Relaxed surfaces of N3Ti4Au2 (P-3m1)

Miller indices refer to the conventional cell with roughly a = 3.0 Å, c = 13.8 Å. A slab's termination, or an adsorbate's site, needn't be the most stable one. Unless it was free, the lattice is the bulk crystal's, which may come from another functional.

A (0001) slab (2 Au, 3 N and 4 Ti atoms), relaxed in PBEsol:
9
Lattice="2.9792 0 0 -1.4896 2.5801 0 0 0 26.1712" pbc="T T F"
Au 1.49 0.86 7.376
Ti 0 0 9.527
N 0 1.72 10.637
Ti 1.49 0.86 11.847
N 0 0 13.086
Ti 0 1.72 14.324
N 1.49 0.86 15.534
Ti 0 0 16.644
Au 0 1.72 18.795

A (01-15) slab (12 Au, 18 N and 24 Ti atoms), relaxed in PBEsol:
54
Lattice="2.9792 0 0 -1.4896 18.9223 0 0 0 26.9249" pbc="T T F"
Au 1.49 4.445 7.404
Ti 0 2.314 8.247
N 1.49 0.973 8.341
Ti 1.49 18.49 8.794
N 0 17.052 8.857
Au 0 6.427 9.166
N 0 14.135 9.193
Ti 1.49 15.644 9.217
Ti 1.49 12.852 9.461
Ti 1.49 4.25 10.027
Au 0 10.596 9.999
N 0 2.864 10.193
Ti 1.49 1.423 10.492
N 1.49 18.837 10.734
Au 1.49 8.284 10.9
Ti 0 17.354 11.017
N 1.49 15.905 11.22
Ti 0 14.492 11.322
Ti 0 6.092 11.852
N 1.49 4.691 12.03
Au 1.49 12.32 12.059
Ti 0 3.217 12.269
N 1.49 1.74 12.572
Ti 0 0.252 12.819
Au 0 10.017 12.88
N 0 17.702 13.081
Ti 1.49 16.311 13.211
Ti 1.49 7.889 13.714
N 0 6.497 13.844
Au 0 14.182 14.045
Ti 1.489 5.025 14.105
N 0 3.537 14.353
Ti 1.49 2.06 14.656
N 0 0.586 14.894
Au 1.489 11.879 14.866
Ti 0 18.108 15.073
Ti 0 9.707 15.603
N 1.489 8.295 15.705
Ti 0 6.845 15.908
Au 1.489 15.915 16.025
N 1.49 5.362 16.191
Ti 0 3.854 16.433
N 1.489 2.413 16.732
Ti 0 1.027 16.898
Au 0 13.603 16.926
Ti 1.489 11.348 17.464
Ti 1.489 8.555 17.708
N 0 10.064 17.732
Au 0 17.772 17.759
Ti 1.49 5.709 18.131
N 0 7.147 18.068
N 0 4.304 18.584
Ti 1.49 2.963 18.678
Au 0 0.832 19.521
